Relaxed point defects in In5As2PSe3 (Pmm2)

Each is one defect in a periodic cell, named by the atoms that it adds and removes. Nearby atoms may have rearranged, and its site needn't be the most stable one. Unless it was free, the lattice is the bulk crystal's, which may come from another functional.

In in place of one Se atom (As10In26P5Se14, charge +1), relaxed in r2SCAN:
55
Lattice="8.4321 0 -5.9954 0 12.6629 0 4.2161 0 11.9907" pbc="T T T"
P 6.387 0 -4.415
In 6.411 2.081 -2.92
In 6.414 10.579 -2.923
In 6.998 6.319 -2.566
As 4.222 2.147 -1.469
Se 4.279 6.324 -1.532
As 4.222 10.515 -1.476
As 8.473 2.382 -1.319
As 8.47 10.26 -1.32
In 8.462 12.652 0.016
In 4.256 4.28 0.071
In 4.248 8.383 0.057
In 0.05 12.654 0.097
In 4.179 12.66 0.065
In 8.537 4.815 0.178
In 8.535 7.827 0.204
P 6.33 12.659 1.449
P 10.572 12.658 1.472
Se 2.115 4.383 1.643
Se 2.11 8.271 1.631
P 2.111 12.655 1.593
Se 6.317 4.399 1.702
Se 6.295 8.265 1.704
Se 10.66 4.374 1.772
Se 10.665 8.29 1.777
In 6.349 2.063 2.944
In 6.342 10.592 2.946
In 2.089 2.12 3.039
In 10.567 2.058 2.966
In 2.087 10.525 3.04
In 10.565 10.601 2.977
Se 8.443 6.331 4.361
As 8.453 2.102 4.507
As 4.252 2.158 4.52
Se 3.777 6.328 4.495
As 4.248 10.497 4.523
As 8.446 10.563 4.511
In 8.351 4.325 5.887
In 8.349 8.337 5.892
In 4.216 4.335 6.01
In 4.212 8.32 6.014
In 4.254 12.661 6.014
In 8.493 0.002 6.092
P 6.356 0.002 7.484
Se 10.533 4.225 7.48
Se 10.536 8.429 7.48
Se 6.35 4.394 7.613
Se 6.348 8.27 7.617
In 6.341 2.096 8.941
In 6.339 10.568 8.937
Se 4.297 6.316 10.389
As 4.25 2.099 10.515
As 4.251 10.548 10.517
In 4.306 4.312 11.914
In 4.301 8.328 11.906

In in place of one Se atom (As10In26P5Se14, charge +3), relaxed in r2SCAN:
55
Lattice="8.4321 0 -5.9954 0 12.6629 0 4.2161 0 11.9907" pbc="T T T"
Se 6.405 4.39 -4.324
Se 6.412 8.255 -4.307
In 6.334 2.056 -3.019
In 6.328 10.6 -3.021
In 6.932 6.319 -2.147
As 4.218 2.139 -1.494
As 8.477 2.117 -1.529
Se 4.287 6.321 -1.545
As 4.219 10.505 -1.49
As 8.474 10.549 -1.537
In 0.103 4.344 -0.035
In 0.101 8.303 -0.029
In 0.018 12.657 0.024
In 4.242 12.656 0.036
In 8.468 0.001 0.1
In 4.234 4.241 0.066
In 8.427 4.191 0.054
In 4.233 8.403 0.067
In 8.432 8.517 0.097
P 2.127 12.658 1.475
P 6.345 12.658 1.508
P 10.571 12.66 1.526
Se 10.511 4.429 1.627
Se 10.523 8.236 1.646
Se 2.146 4.396 1.673
Se 6.347 4.411 1.658
Se 6.339 8.243 1.674
Se 2.143 8.259 1.675
In 2.191 2.078 2.942
In 2.196 10.575 2.943
In 6.363 2.077 3.008
In 10.535 2.117 2.973
In 10.539 10.548 2.986
In 6.365 10.579 3.017
Se 3.883 6.325 4.418
Se 8.597 6.328 4.437
As 4.246 2.149 4.54
As 4.246 10.5 4.546
As 8.462 2.167 4.563
As 8.465 10.487 4.577
In 8.431 -0.001 6.048
In 4.209 4.356 5.976
In 8.372 4.375 6.005
In 4.212 8.292 5.98
In 8.375 8.275 6.016
In 4.238 12.66 6.048
P 6.335 12.658 7.503
P 10.558 12.66 7.473
Se 6.301 4.408 7.645
Se 6.302 8.244 7.651
In 6.31 2.099 8.945
In 6.311 10.554 8.947
Se 4.498 6.325 10.399
As 4.217 2.155 10.514
As 4.22 10.495 10.522

In in place of one Se atom (As10In26P5Se14, charge +5), loosely relaxed in r2SCAN:
55
Lattice="8.4321 0 -5.9954 0 12.6629 0 4.2161 0 11.9907" pbc="T T T"
In 8.398 0.001 -5.97
In 8.238 4.188 -5.851
In 8.221 8.474 -5.846
Se 6.277 4.371 -4.136
Se 6.265 8.29 -4.127
In 6.243 2.006 -2.963
In 6.221 10.66 -2.967
As 8.412 2.097 -1.509
Se 3.685 6.321 -1.544
As 8.394 10.581 -1.516
As 4.155 2.139 -1.416
As 4.148 10.5 -1.405
In 8.495 4.195 0.014
In 4.236 4.372 -0.042
In 4.216 8.266 -0.026
In 8.441 0.007 0.123
In 8.456 8.542 0.08
In 4.181 12.656 0.084
P 6.31 0.002 1.499
P 10.579 0.001 1.48
P 2.058 12.66 1.483
Se 10.578 4.41 1.597
Se 6.371 4.482 1.562
Se 6.337 8.183 1.605
Se 10.566 8.264 1.608
Se 2.005 4.407 1.67
Se 1.974 8.239 1.691
In 6.333 2.138 2.904
In 10.547 2.086 2.942
In 6.321 10.541 2.924
In 2.09 2.053 2.968
In 2.079 10.604 2.971
In 10.545 10.586 2.959
In 1.491 6.304 3.861
Se 4.16 6.336 4.381
As 4.226 2.145 4.451
As 8.431 2.159 4.474
As 4.211 10.529 4.463
As 8.425 10.5 4.489
Se 9.31 6.327 4.591
Se 11.721 6.333 4.615
In 4.244 0.009 6.005
In 8.39 0.003 6.015
In 4.253 4.249 5.978
In 4.233 8.421 5.981
In 8.536 4.186 6.114
In 8.522 8.461 6.122
P 6.309 0 7.499
P 10.498 0.001 7.465
Se 6.351 4.446 7.581
Se 6.328 8.22 7.588
In 6.335 2.128 8.938
In 6.331 10.538 8.941
As 4.21 2.17 10.491
As 4.214 10.494 10.504

In in place of one Se atom (As10In26P5Se14, charge -1), relaxed in r2SCAN:
55
Lattice="8.4321 0 -5.9954 0 12.6629 0 4.2161 0 11.9907" pbc="T T T"
P 6.343 0.005 -4.475
Se 6.336 4.345 -4.386
Se 6.308 8.331 -4.399
In 6.405 2.073 -2.971
In 6.394 10.59 -2.978
In 8.75 6.326 -2.501
As 4.231 2.164 -1.487
Se 4.724 6.333 -1.504
As 4.226 10.517 -1.485
As 8.44 2.263 -1.362
As 8.429 10.37 -1.368
In 8.419 12.649 -0.076
In 4.213 0.009 0.047
In 4.336 4.326 0.031
In 8.455 4.719 -0.008
In 8.438 7.927 0.008
In 4.33 8.347 0.022
In 0.032 12.661 0.092
P 2.128 0.003 1.539
P 6.33 0.005 1.483
P 10.496 0 1.494
Se 2.141 4.317 1.569
Se 2.137 8.349 1.561
Se 6.3 8.32 1.75
Se 6.304 4.359 1.757
Se 10.573 4.351 1.787
Se 10.559 8.323 1.775
In 2.063 2.079 3.038
In 6.319 2.07 2.976
In 10.526 2.058 2.981
In 2.054 10.582 3.032
In 6.308 10.606 2.978
In 10.522 10.609 2.986
Se 8.242 6.331 4.444
As 4.21 2.144 4.547
As 8.424 2.127 4.547
Se 3.636 6.328 4.525
As 4.202 10.519 4.547
As 8.415 10.545 4.547
In 8.412 4.33 5.989
In 8.389 8.339 5.981
In 4.107 8.352 6.049
In 8.436 0.004 6.081
In 4.112 4.309 6.051
In 4.185 12.662 6.073
P 6.313 0.001 7.515
Se 6.297 4.379 7.611
Se 6.287 8.29 7.616
In 6.322 2.107 8.97
In 6.314 10.562 8.977
Se 4.294 6.326 10.426
As 4.217 2.11 10.526
As 4.209 10.544 10.535
In 4.22 4.311 11.95
In 4.206 8.338 11.956

In in place of one Se atom (As10In26P5Se14, charge +2, atomic moments summing to 0.6 μB), relaxed in r2SCAN:
55
Lattice="8.4321 0 -5.9954 0 12.6629 0 4.2161 0 11.9907" pbc="T T T"
Se 6.414 4.409 -4.288
Se 6.425 8.235 -4.267
In 6.361 2.05 -3.027
In 6.366 10.602 -3.016
In 7.04 6.32 -1.915
As 4.233 2.146 -1.504
As 8.488 2.05 -1.534
Se 4.375 6.328 -1.499
As 4.235 10.501 -1.499
As 8.486 10.596 -1.516
In 8.364 4.238 -0.114
In 8.365 8.4 -0.092
In 0.079 4.343 -0.016
In 0.08 8.311 -0.011
In 0.005 12.659 0.006
In 4.261 12.656 0.02
In 4.25 4.23 0.091
In 4.25 8.423 0.102
In 8.476 12.659 0.108
P 2.135 12.658 1.436
P 10.566 0.003 1.548
Se 10.45 4.406 1.55
P 6.349 12.66 1.518
Se 10.459 8.259 1.573
Se 2.142 4.376 1.673
Se 6.354 4.372 1.663
Se 2.137 8.286 1.679
Se 6.342 8.285 1.687
In 2.181 2.051 2.936
In 2.177 10.607 2.949
In 6.359 2.078 3.011
In 10.518 2.148 2.952
In 10.519 10.521 2.958
In 6.359 10.579 3.019
Se 3.934 6.332 4.417
As 4.238 2.14 4.537
Se 8.616 6.327 4.473
As 4.238 10.518 4.547
As 8.46 2.169 4.569
As 8.462 10.485 4.579
In 4.182 4.349 5.97
In 8.395 4.365 6.035
In 4.18 8.31 5.984
In 8.4 8.283 6.044
In 8.43 12.66 6.046
In 4.224 0 6.062
P 6.333 12.66 7.508
P 10.552 12.655 7.463
Se 6.29 4.397 7.636
Se 6.293 8.26 7.642
In 6.31 2.1 8.956
In 6.313 10.557 8.959
Se 4.518 6.329 10.427
As 4.202 2.168 10.505
As 4.203 10.488 10.51

In in place of one Se atom (As10In26P5Se14, charge +4, atomic moments summing to 0.6 μB), relaxed in r2SCAN:
55
Lattice="8.4321 0 -5.9954 0 12.6629 0 4.2161 0 11.9907" pbc="T T T"
In 8.408 0.006 -5.955
In 8.278 4.192 -5.837
In 8.259 8.482 -5.829
Se 6.293 4.356 -4.135
Se 6.277 8.314 -4.13
In 6.253 1.986 -2.962
In 6.243 10.682 -2.954
In 9.842 6.306 -1.937
As 8.404 2.024 -1.506
Se 3.621 6.326 -1.51
As 8.382 10.607 -1.481
As 4.157 2.146 -1.423
As 4.151 10.498 -1.409
In 8.544 4.224 -0.137
In 8.514 8.384 -0.122
In 4.221 4.371 -0.019
In 4.207 8.273 0.003
In 4.188 12.657 0.076
In 8.434 12.655 0.14
P 6.304 0.008 1.513
P 10.585 0.005 1.484
Se 6.408 4.467 1.492
Se 6.377 8.2 1.535
P 2.073 12.656 1.482
Se 10.565 4.374 1.61
Se 10.558 8.3 1.622
Se 2.007 4.42 1.708
Se 1.973 8.23 1.732
In 10.552 2.084 2.948
In 6.328 2.171 2.88
In 6.312 10.511 2.885
In 2.074 2.044 2.975
In 2.046 10.612 2.994
In 10.543 10.586 2.952
As 4.227 2.159 4.444
Se 4.092 6.344 4.425
As 8.422 2.165 4.465
As 4.212 10.523 4.452
As 8.411 10.506 4.47
Se 9.337 6.334 4.599
Se 11.75 6.34 4.633
In 4.237 0.011 5.984
In 8.374 0.004 5.996
In 4.227 4.245 6.004
In 4.209 8.441 6.014
In 8.556 4.187 6.113
In 8.537 8.483 6.119
P 10.482 -0.001 7.445
P 6.3 0.005 7.491
Se 6.36 4.442 7.572
Se 6.341 8.241 7.581
In 6.335 2.126 8.938
In 6.327 10.554 8.952
As 4.217 2.171 10.502
As 4.206 10.504 10.512

In in place of one P atom (As10In26P4Se15, charge -2), loosely relaxed in r2SCAN:
55
Lattice="8.4321 0 -5.9954 0 12.6629 0 4.2161 0 11.9907" pbc="T T T"
Se 6.39 4.383 -4.413
Se 6.384 8.287 -4.404
In 6.374 2.11 -3.062
In 6.365 10.56 -3.055
Se 4.293 6.334 -1.574
As 4.287 2.167 -1.511
Se 8.399 6.329 -1.531
As 4.282 10.504 -1.497
As 8.431 2.201 -1.432
As 8.415 10.446 -1.415
In 4.334 0.011 0.035
In 4.186 4.341 -0.017
In 8.335 4.35 0.04
In 4.179 8.324 -0.01
In 8.494 12.659 0.004
In 8.325 8.297 0.056
P 10.559 0.002 1.503
In 2.119 12.645 1.531
P 6.441 12.661 1.505
Se 10.503 4.398 1.615
Se 2.099 4.537 1.623
Se 2.095 8.124 1.631
Se 10.493 8.272 1.631
Se 6.247 4.376 1.696
Se 6.237 8.278 1.708
In 10.527 2.13 2.926
In 10.52 10.542 2.936
In 6.297 2.073 2.996
In 2.118 2.24 2.976
In 2.111 10.41 3.008
In 6.288 10.585 2.997
Se 8.408 6.332 4.45
As 8.434 2.153 4.518
Se 4.239 6.331 4.517
As 8.423 10.507 4.525
As 4.222 2.205 4.593
As 4.225 10.442 4.613
In 8.377 0 6.038
In 12.569 0.007 6.011
In 8.463 4.334 6.003
In 8.455 8.325 6.012
In 4.201 12.66 6.02
In 4.281 4.347 6.08
In 4.277 8.301 6.104
P 6.287 -0.001 7.498
P 10.457 0.003 7.469
Se 6.405 4.378 7.698
Se 6.402 8.281 7.718
In 6.352 2.072 8.998
In 6.348 10.593 9.007
Se 4.208 6.337 10.346
As 4.183 2.163 10.456
As 4.177 10.507 10.464
In 4.269 4.351 11.917
In 4.265 8.316 11.927

In in place of one P atom (As10In26P4Se15, charge -1, atomic moments summing to 0.6 μB), loosely relaxed in r2SCAN:
55
Lattice="8.4321 0 -5.9954 0 12.6629 0 4.2161 0 11.9907" pbc="T T T"
Se 6.381 4.401 -4.406
Se 6.375 8.271 -4.404
In 6.379 2.151 -3.034
In 6.364 10.522 -3.033
Se 4.311 6.333 -1.585
As 4.28 2.177 -1.51
Se 8.453 6.325 -1.492
As 4.27 10.491 -1.503
As 8.43 2.22 -1.404
As 8.41 10.436 -1.394
In 4.358 0.007 -0.004
In 8.508 0 0.006
In 4.202 4.352 -0.014
In 4.198 8.313 -0.013
In 8.367 4.359 0.092
In 8.353 8.288 0.093
In 2.158 0 1.534
P 6.446 -0.001 1.491
P 10.577 12.661 1.511
Se 2.105 4.582 1.622
Se 2.097 8.093 1.617
Se 6.258 4.384 1.709
Se 10.542 4.372 1.661
Se 6.249 8.274 1.713
Se 10.527 8.286 1.659
In 6.306 2.072 2.981
In 10.545 2.098 2.966
In 2.056 2.304 2.951
In 2.03 10.359 2.961
In 6.297 10.587 2.978
In 10.524 10.558 2.961
Se 8.407 6.328 4.445
As 4.2 2.186 4.541
As 8.434 2.151 4.527
Se 4.233 6.329 4.488
As 4.188 10.478 4.536
As 8.42 10.506 4.532
In 4.206 0 6
In 8.396 -0.001 6.035
In 4.253 4.339 6.045
In 8.453 4.339 6.006
In 4.239 8.319 6.045
In 8.443 8.316 6.011
In 12.471 12.651 6.012
P 6.298 0 7.484
P 10.454 0.004 7.536
Se 6.371 4.368 7.674
Se 6.355 8.299 7.675
In 6.362 2.074 8.98
In 6.353 10.591 8.984
Se 4.205 6.327 10.332
As 4.228 2.151 10.513
As 4.208 10.504 10.499
In 4.264 4.374 11.938
In 4.254 8.286 11.932

In in place of one As atom (As9In26P5Se15, charge -2), loosely relaxed in r2SCAN:
55
Lattice="8.4321 0 -5.9954 0 12.6629 0 4.2161 0 11.9907" pbc="T T T"
In 8.458 12.645 -5.914
Se 6.335 8.287 -4.37
In 6.355 2.105 -3.067
In 6.349 10.581 -3.051
Se 4.289 6.341 -1.611
As 4.194 2.136 -1.531
Se 8.48 6.399 -1.458
As 4.241 10.501 -1.497
As 8.429 10.515 -1.465
In 8.43 2.258 -1.39
In 4.267 4.327 -0.06
In 4.244 0.003 0.006
In 0.044 8.283 0.024
In 4.223 8.307 -0.027
In 8.423 8.382 0.027
In 8.431 0.017 0.058
In 8.451 4.43 0.162
Se 2.163 4.384 1.531
P 2.168 12.649 1.475
P 6.301 12.608 1.532
Se 6.294 8.311 1.648
P 10.554 12.609 1.551
Se 2.146 8.283 1.656
Se 10.519 8.305 1.701
Se 6.219 4.44 1.756
Se 10.658 4.44 1.797
In 6.325 2.088 2.931
In 2.1 2.116 2.962
In 10.561 2.082 2.95
In 2.098 10.585 2.972
In 6.256 10.559 3.011
In 10.575 10.567 3.041
Se 8.349 6.357 4.389
As 4.262 2.13 4.511
As 8.437 2.131 4.475
Se 4.232 6.308 4.482
As 8.404 10.488 4.517
As 4.171 10.48 4.582
In 8.411 4.334 5.915
In 4.189 0.008 6.044
In 4.197 4.29 6.018
In 4.171 8.286 6.043
In 8.433 8.307 5.997
In 8.412 12.65 6.003
P 10.505 12.644 7.436
Se 10.484 4.386 7.519
P 6.312 12.657 7.484
Se 6.345 4.342 7.612
Se 6.323 8.302 7.643
In 6.293 2.082 8.977
In 6.335 10.58 8.967
Se 4.219 6.332 10.417
As 4.198 2.118 10.537
As 4.258 10.485 10.567
In 4.228 4.331 11.98

In in place of one As atom (As9In26P5Se15, charge -1, atomic moments summing to 0.6 μB), loosely relaxed in r2SCAN:
55
Lattice="8.4321 0 -5.9954 0 12.6629 0 4.2161 0 11.9907" pbc="T T T"
Se 6.312 4.377 -4.481
Se 6.338 8.274 -4.359
In 6.429 2.077 -3.194
In 6.348 10.558 -3.038
Se 4.282 6.353 -1.604
As 4.328 2.143 -1.529
Se 8.468 6.405 -1.453
As 4.23 10.506 -1.499
As 8.427 10.515 -1.458
In 8.437 2.266 -1.302
In 4.317 4.35 -0.058
In 0.037 8.292 0.03
In 4.221 8.318 -0.014
In 8.42 8.386 0.043
In 0.033 12.627 0.024
In 4.264 12.661 0.008
In 8.394 12.642 0.096
In 8.463 4.486 0.204
P 2.152 12.634 1.45
Se 2.164 4.402 1.5
P 6.28 12.611 1.574
P 10.533 12.613 1.561
Se 2.139 8.292 1.66
Se 6.293 8.306 1.657
Se 10.512 8.293 1.702
Se 6.231 4.451 1.781
Se 10.644 4.456 1.831
In 2.029 2.129 2.823
In 6.25 2.097 2.966
In 10.551 2.082 2.958
In 6.26 10.542 3.033
In 2.102 10.581 2.989
In 10.561 10.555 3.033
Se 8.382 6.348 4.407
As 4.12 2.143 4.522
As 8.405 2.129 4.485
Se 4.235 6.309 4.485
As 8.409 10.48 4.531
As 4.172 10.485 4.597
In 8.405 4.329 5.926
In 4.168 4.312 6.037
In 8.433 8.301 6.011
In 8.403 12.646 6
In 4.168 0.008 6.059
In 4.169 8.286 6.05
P 10.532 12.606 7.411
P 6.314 0.002 7.483
Se 6.342 4.336 7.609
Se 6.322 8.285 7.645
In 6.334 10.568 8.948
In 6.376 2.084 8.974
Se 4.223 6.363 10.395
As 4.243 2.118 10.507
As 4.255 10.47 10.536
In 4.241 4.347 11.917

As in place of one Se atom (As21In50P10Se29, charge -1), relaxed in r2SCAN:
110
Lattice="8.4321 0 -11.9907 8.4321 12.6629 0 8.4321 -12.6629 5.9954" pbc="T T T"
In 8.455 0.054 -11.952
P 10.548 0.043 -10.472
Se 14.771 4.375 -10.355
Se 14.757 8.328 -10.346
As 10.547 4.624 -10.145
In 10.547 2.248 -9.123
In 14.758 -2.057 -9.016
In 10.544 -2.046 -9.021
In 14.743 2.129 -9.008
In 14.761 10.603 -9.021
Se 12.634 -6.317 -7.544
As 8.436 -2.131 -7.459
As 12.651 -2.133 -7.458
As 16.869 -2.126 -7.462
As 8.47 2.148 -7.469
As 12.625 2.148 -7.468
As 16.866 2.168 -7.461
As 21.088 2.172 -7.465
Se 12.668 6.349 -7.531
Se 16.864 6.351 -7.541
As 12.653 10.533 -7.458
In 12.676 -8.303 -5.977
In 12.661 -4.327 -5.99
In 16.868 -4.344 -6.015
In 21.088 -4.343 -6.012
In 12.657 0.023 -5.951
In 8.439 4.333 -5.999
In 12.656 4.333 -5.997
In 16.871 4.358 -5.985
In 12.659 8.337 -5.979
In 16.874 8.342 -5.987
In 17.026 -8.253 -5.872
In 4.224 0.021 -5.943
In 8.434 0.025 -5.948
In 16.873 0.021 -5.948
In 21.097 0.027 -5.947
P 6.331 0.025 -4.479
P 10.548 0.015 -4.486
P 14.767 0.016 -4.484
P 18.984 0.029 -4.489
P 23.205 0.031 -4.489
Se 14.756 -8.29 -4.361
Se 14.769 -4.34 -4.352
Se 18.978 -4.335 -4.366
Se 6.338 4.38 -4.351
Se 18.978 4.386 -4.355
Se 10.553 -4.337 -4.348
Se 10.549 4.375 -4.349
Se 14.762 4.378 -4.347
Se 10.552 8.327 -4.339
Se 14.771 8.33 -4.341
In 14.784 -10.536 -3.014
In 6.324 -2.061 -3.01
In 10.545 -2.067 -3.011
In 14.771 -2.073 -3.017
In 18.98 -2.069 -3.029
In 6.306 2.115 -2.999
In 10.543 2.107 -3.015
In 14.766 2.108 -3.016
In 18.988 2.119 -3.019
In 10.546 10.6 -3.011
As 12.663 -10.496 -1.465
Se 8.437 -6.312 -1.546
Se 12.667 -6.311 -1.546
Se 16.882 -6.312 -1.538
As 4.22 -2.117 -1.453
As 8.436 -2.128 -1.456
As 12.66 -2.132 -1.461
As 16.879 -2.134 -1.459
As 8.438 2.175 -1.466
As 12.656 2.172 -1.461
As 16.877 2.169 -1.462
Se 8.448 6.353 -1.545
Se 12.65 6.356 -1.545
As 8.439 10.544 -1.455
As 4.22 2.226 -1.439
In 8.447 -8.301 0.017
In 12.659 -8.305 0.013
In 8.437 -4.324 0.014
In 12.654 -4.327 0.015
In 16.872 -4.329 0.02
In 4.207 0.057 0.038
In 8.42 4.364 0.021
In 12.658 4.366 0.016
In 8.434 8.343 0.011
In 12.647 8.348 0.012
In 8.429 0.029 0.051
In 12.658 0.02 0.052
In 16.873 0.018 0.053
In 4.068 4.412 0.125
P 6.322 0.031 1.508
P 10.545 0.022 1.504
P 14.764 0.025 1.512
P 18.98 0.025 1.512
Se 10.553 -8.287 1.646
Se 6.326 -4.336 1.647
Se 10.546 -4.344 1.65
Se 10.551 4.378 1.643
Se 14.768 4.379 1.647
Se 14.761 -4.336 1.654
Se 10.541 8.329 1.652
In 10.548 -10.556 3.008
In 10.546 -2.067 2.978
In 14.763 -2.064 2.985
In 10.546 2.11 2.98
In 14.788 2.112 2.998
Se 8.353 -6.329 4.439
Se 12.732 -6.327 4.44
As 12.652 -2.124 4.534
As 8.444 -10.44 4.555

P in place of one Se atom (As20In50P11Se29, charge -1), relaxed in r2SCAN:
110
Lattice="8.4321 0 -11.9907 8.4321 12.6629 0 8.4321 -12.6629 5.9954" pbc="T T T"
In 8.456 0.046 -11.953
P 10.548 0.042 -10.472
Se 14.752 4.368 -10.35
Se 14.758 8.323 -10.343
P 10.547 4.504 -10.225
In 10.546 2.258 -9.136
In 14.758 -2.063 -9.013
In 10.543 -2.048 -9.022
In 14.741 2.121 -9.006
In 14.76 10.599 -9.02
Se 12.638 -6.32 -7.543
As 8.436 -2.134 -7.459
As 12.649 -2.136 -7.457
As 16.868 -2.137 -7.457
As 8.475 2.152 -7.477
As 12.618 2.153 -7.475
As 16.865 2.162 -7.459
As 21.089 2.167 -7.463
Se 12.654 6.349 -7.536
Se 16.864 6.347 -7.541
As 12.653 10.531 -7.457
In 12.69 -8.307 -5.977
In 16.872 -4.353 -6.003
In 21.082 -4.352 -6
In 12.66 -4.33 -5.988
In 8.438 0.027 -5.954
In 12.651 0.025 -5.957
In 8.439 4.335 -6.003
In 12.655 4.335 -6.001
In 16.875 4.354 -5.985
In 12.657 8.333 -5.981
In 16.872 8.338 -5.987
In 17.054 -8.273 -5.853
In 4.224 0.018 -5.943
In 16.872 0.014 -5.948
In 21.096 0.019 -5.946
P 6.334 0.025 -4.483
P 10.547 0.014 -4.485
P 14.761 0.016 -4.489
P 18.983 0.022 -4.488
P 23.205 0.026 -4.489
Se 14.775 -8.294 -4.358
Se 18.977 -4.347 -4.351
Se 6.338 4.378 -4.353
Se 10.548 4.372 -4.351
Se 18.987 4.38 -4.357
Se 10.551 -4.341 -4.348
Se 14.766 -4.343 -4.348
Se 14.763 4.374 -4.35
Se 10.548 8.323 -4.342
Se 14.769 8.326 -4.341
In 14.784 -10.541 -3.013
In 6.324 -2.062 -3.014
In 10.544 -2.07 -3.012
In 14.767 -2.074 -3.019
In 18.979 -2.075 -3.026
In 6.305 2.114 -2.999
In 10.542 2.106 -3.014
In 14.764 2.105 -3.017
In 18.988 2.113 -3.019
In 10.545 10.594 -3.012
As 12.664 -10.499 -1.465
Se 8.436 -6.317 -1.545
Se 12.666 -6.316 -1.547
Se 16.888 -6.313 -1.544
As 4.22 -2.124 -1.456
As 8.435 -2.131 -1.457
As 12.658 -2.135 -1.462
As 16.875 -2.136 -1.459
As 8.435 2.171 -1.463
As 12.655 2.168 -1.459
As 16.875 2.165 -1.463
Se 8.443 6.348 -1.543
Se 12.647 6.35 -1.543
As 8.439 10.537 -1.456
As 4.219 2.218 -1.438
In 8.445 -8.306 0.018
In 12.659 -8.309 0.013
In 8.436 -4.327 0.014
In 12.653 -4.33 0.013
In 16.868 -4.334 0.017
In 4.206 0.049 0.038
In 8.404 4.36 0.023
In 12.653 4.361 0.018
In 8.432 8.338 0.013
In 12.647 8.343 0.013
In 8.429 0.024 0.053
In 12.657 0.016 0.054
In 16.872 0.014 0.054
In 4.04 4.391 0.145
P 6.321 0.024 1.509
P 10.544 0.016 1.508
P 14.763 0.019 1.515
P 18.98 0.019 1.511
Se 10.552 -8.295 1.645
Se 6.326 -4.342 1.649
Se 10.545 -4.349 1.649
Se 10.541 4.373 1.643
Se 14.765 4.375 1.648
Se 14.758 -4.344 1.654
Se 10.542 8.326 1.653
In 10.548 -10.564 3.008
In 10.545 -2.074 2.982
In 14.762 -2.071 2.986
In 10.545 2.106 2.983
In 14.788 2.108 3
Se 8.37 -6.348 4.464
Se 12.714 -6.347 4.466
As 12.652 -2.136 4.538
As 8.445 -10.447 4.557
